Relaxed structures from a DFT study of an O vacancy near the interface of amorphous Al2O3 on amorphous InGaZnO4

They can include metastable forms and reference structures, such as a clean host or a free molecule. Learned potentials proposed many of the starting structures, and made any amorphous part.

A reaction's end (Al52Ga20HIn20O157Zn20, charge +1), relaxed in HSE06:
270
Lattice="11 0 0 0 11 0 0 0 25.6374" pbc="T T T"
O 7.58 9.301 0.104
Ga 8.397 3.756 0.175
O 0.228 9.845 0.186
In 2.652 3.987 0.519
Zn 3.479 0.554 0.688
O 5.745 7.258 0.698
Zn 6.549 10.719 0.795
O 9.01 5.323 1.056
Ga 5.742 5.365 1.082
In 3.603 7.553 1.071
O 1.401 7.674 1.067
In 9.379 9.002 1.062
O 5.828 3.225 1.184
In 10.983 6.088 1.17
O 3.885 5.436 1.266
O 9.104 2.694 1.547
O 3.005 2.218 1.633
Zn 0.018 2.835 1.571
O 3.319 9.802 1.589
O 0.347 0.886 1.682
Zn 1.431 9.626 1.789
O 0.954 4.421 2.169
O 5.685 0.235 2.394
Ga 5.847 2.073 2.545
O 9.661 7.486 2.526
O 8.758 10.476 2.477
O 6.4 5.57 2.871
Zn 8.456 5.754 2.906
Ga 10.325 0.242 3.055
O 4.288 7.698 3.088
Ga 2.852 2.012 3.446
Zn 8.866 2.839 3.451
O 0.39 9.686 3.463
In 4.22 9.853 3.521
O 1.074 6.684 3.661
O 7.208 1.971 3.756
O 4.622 2.629 3.86
Ga 10.752 7.936 3.95
Zn 5.013 4.648 3.969
Ga 1.364 4.846 3.957
O 2.863 0.337 4.135
O 9.304 4.516 4.248
In 7.378 10.872 4.172
Zn 2.885 7.086 4.275
In 6.021 7.318 4.298
O 10.109 1.416 4.449
O 1.646 2.99 4.38
O 6.005 9.372 4.444
O 3.224 5.152 4.548
O 7.889 6.889 5.037
Zn 1.56 10.159 5.024
O 2.932 8.81 5.133
Ga 5.671 2.387 5.514
O 6.181 4.17 5.505
O 8.752 10.05 5.52
Zn 0.116 2.965 5.665
O 10.637 8.098 5.739
O 6.569 0.879 5.941
O 0.864 4.917 5.874
In 8.25 4.984 5.943
O 5.034 6.829 6.122
In 2.779 4.034 6.376
In 9.768 0.544 6.468
O 4.112 2.31 6.582
In 8.659 8.21 6.582
Zn 0.287 6.538 6.733
O 0.815 10.739 6.731
In 3.859 8.297 6.935
O 9.714 2.604 7.006
Zn 2.711 0.937 7.119
O 1.473 2.542 7.194
O 4.146 10.393 7.295
Zn 5.631 5.402 7.385
O 9.403 6.295 7.372
O 1.728 7.703 7.625
In 6.368 10.813 7.669
O 7.42 4.441 7.774
O 7.065 8.815 7.818
Ga 0.818 9.315 7.931
O 3.993 4.49 7.994
O 8.439 0.427 8.135
In 8.078 2.556 8.479
O 6.078 1.887 8.643
Ga 4.41 2.718 8.553
O 10.132 9.064 8.665
In 0.244 3.025 8.825
Zn 8.549 5.514 9.004
O 4.194 8.334 9.03
O 3.328 1.176 9.121
Ga 3.883 10.232 9.187
O 5.918 6.117 9.282
O 1.974 9.784 9.36
O 10.963 1.11 9.587
O 9.42 3.78 9.615
Zn 2.264 7.619 9.588
In 6.292 8.144 9.644
O 5.695 10.384 9.788
O 1.685 3.912 10.002
In 9.369 10.91 9.96
Zn 1.667 0.519 10.171
O 8.333 7.05 10.233
Ga 9.987 7.907 10.163
O 4.53 3.441 10.368
Ga 4.708 5.298 10.376
O 0.5 6.949 10.413
Zn 6.136 1.241 10.545
O 8.087 1.475 10.589
O 3.225 6.439 10.776
Ga 2.879 3.032 11.174
O 9.742 9.378 11.322
In 1.242 5.357 11.588
O 2.183 1.443 11.74
In 9.174 2.839 11.698
O 3.391 9.373 11.869
O 5.449 5.938 12.037
Zn 7.547 6.261 11.968
Ga 4.231 7.527 11.997
O 5.901 8.488 11.964
O 5.28 1.218 12.245
O 10.925 3.736 12.165
O 8.127 4.51 12.418
Zn 5.015 10.334 12.409
O 2.857 4.269 12.504
O 10.153 1.161 12.839
Ga 0.976 1.325 13.108
Ga 9.799 8.922 13.114
O 8.307 7.734 13.23
Ga 2.293 9.135 13.348
Zn 4.364 4.897 13.441
O 0.561 8.282 13.439
O 3.275 7.369 13.533
Ga 5.956 2.038 13.701
O 0.635 5.595 13.673
O 7.805 2.201 13.839
Ga 6.699 8.431 13.769
Al 10.988 4.007 13.906
O 1.54 10.783 13.936
O 5.877 3.838 14.035
Al 7.761 4.062 14.082
O 6.264 10.18 14.083
O 1.007 2.652 14.361
O 9.485 9.921 14.603
Al 0.684 6.98 14.658
In 9.314 1.046 14.806
O 9.484 3.91 14.867
O 7.469 5.574 15.068
O 3.107 9.243 15.132
O 5.76 7.611 15.24
Al 3.66 7.519 15.337
O 5.326 1.446 15.38
O 4.146 5.707 15.362
O 10.233 7.233 15.608
Al 1.944 10.458 15.667
Al 6.2 10.931 15.675
O 1.997 6.769 15.77
O 3.074 3.414 15.863
Al 5.838 5.696 15.85
Al 8.681 6.471 16.035
Al 1.389 2.552 16.119
Al 2.509 5.067 16.135
Al 9.842 8.963 16.064
O 7.836 0.306 16.24
O 2.222 1.022 16.325
O 10.525 1.894 16.432
Al 4.608 2.765 16.406
O 0.712 4.276 16.438
O 8.212 8.211 16.388
O 0.465 9.685 16.382
Al 9.832 3.586 16.693
O 5.749 4.103 16.792
O 5.56 9.759 16.815
Al 6.526 8.209 16.94
O 8.076 2.821 17.239
O 8.924 5.162 17.233
O 3.989 7.689 17.3
O 6.637 6.385 17.407
Al 7.285 4.336 17.629
O 2.73 10.189 17.709
Al 7.917 1.166 17.775
Al 4.196 9.339 17.833
O 4.297 1.931 17.915
O 2.607 5.231 17.906
O 1.535 2.546 18.142
Al 0.989 9.588 18.084
Al 2.639 1.064 18.152
Al 2.772 6.899 18.341
Al 1.106 4.337 18.447
O 10.275 3.482 18.547
O 1.392 7.947 18.518
O 10.185 9.066 18.545
O 6.499 0.561 18.664
Al 10.896 1.795 18.72
O 6.767 8.5 18.727
O 9.334 0.809 18.763
O 0.071 5.742 18.836
O 0.849 0.183 18.884
Al 9.45 5.024 19.25
Al 7.223 6.791 19.159
Al 10.723 7.425 19.234
Al 5.109 1.513 19.444
O 7.467 4.734 19.354
O 8.949 6.823 19.477
O 4.572 9.377 19.622
Al 9.496 10.285 19.638
Al 6.399 9.983 19.769
O 3.376 0.895 19.885
O 3.496 6.77 19.957
O 5.947 2.835 20.436
O 1.792 4.357 20.357
O 5.975 6.406 20.382
O 0.44 1.899 20.514
O 8.004 10.198 20.502
Al 4.872 7.796 20.714
Al 0.95 0.17 20.756
Al 6.154 4.649 20.783
O 5.599 0.361 20.901
O 0.272 7.407 20.906
O 2.089 9.765 20.87
Al 3.76 10.482 20.947
O 9.779 4.645 20.995
Al 2.984 5.495 21.055
O 10.44 10.293 21.086
O 6.207 8.811 21.446
Al 1.307 3.044 21.452
Al 6.56 1.694 21.725
O 4.397 4.6 21.709
Al 0.242 5.707 21.71
Al 1.713 8.161 21.774
H 9.357 6.716 21.878
O 3.667 8.26 21.998
Al 7.589 9.621 22.107
O 8.242 2.242 22.222
O 1.929 6.303 22.211
Al 8.819 3.97 22.332
O 7.197 4.795 22.298
O 2.663 2.443 22.491
O 0.952 0.42 22.565
O 0.523 4.072 22.64
O 9.756 6.402 22.708
O 3.841 10.952 22.757
Al 4.137 3.309 22.912
Al 10.597 10.163 22.872
O 8.994 9.058 22.999
O 7.088 0.124 23.058
O 5.529 2.201 23.099
Al 2.417 0.839 23.307
O 0.78 8.816 23.253
Al 4.202 8.101 23.631
Al 5.346 0.025 23.71
Al 6.809 5.794 23.729
O 5.444 6.854 23.744
Al 8.403 1.275 23.761
Al 9.067 7.517 23.912
O 9.891 0.397 24.135
O 9.339 3.981 24.084
Al 0.111 3.905 24.311
O 5.386 9.313 24.255
O 4.117 3.484 24.663
O 2.874 8.066 24.742
O 2.1 0.535 24.967
O 7.535 2.147 25.005
Al 6.494 8.069 24.987
Al 1.044 8.344 24.98
Al 5.756 2.662 25.079
O 6.7 4.694 25.128
O 0.391 2.476 25.242
O 1.048 5.059 25.228
O 10.255 7.581 25.209
O 5.234 0.834 25.302
Al 0.35 0.68 25.454
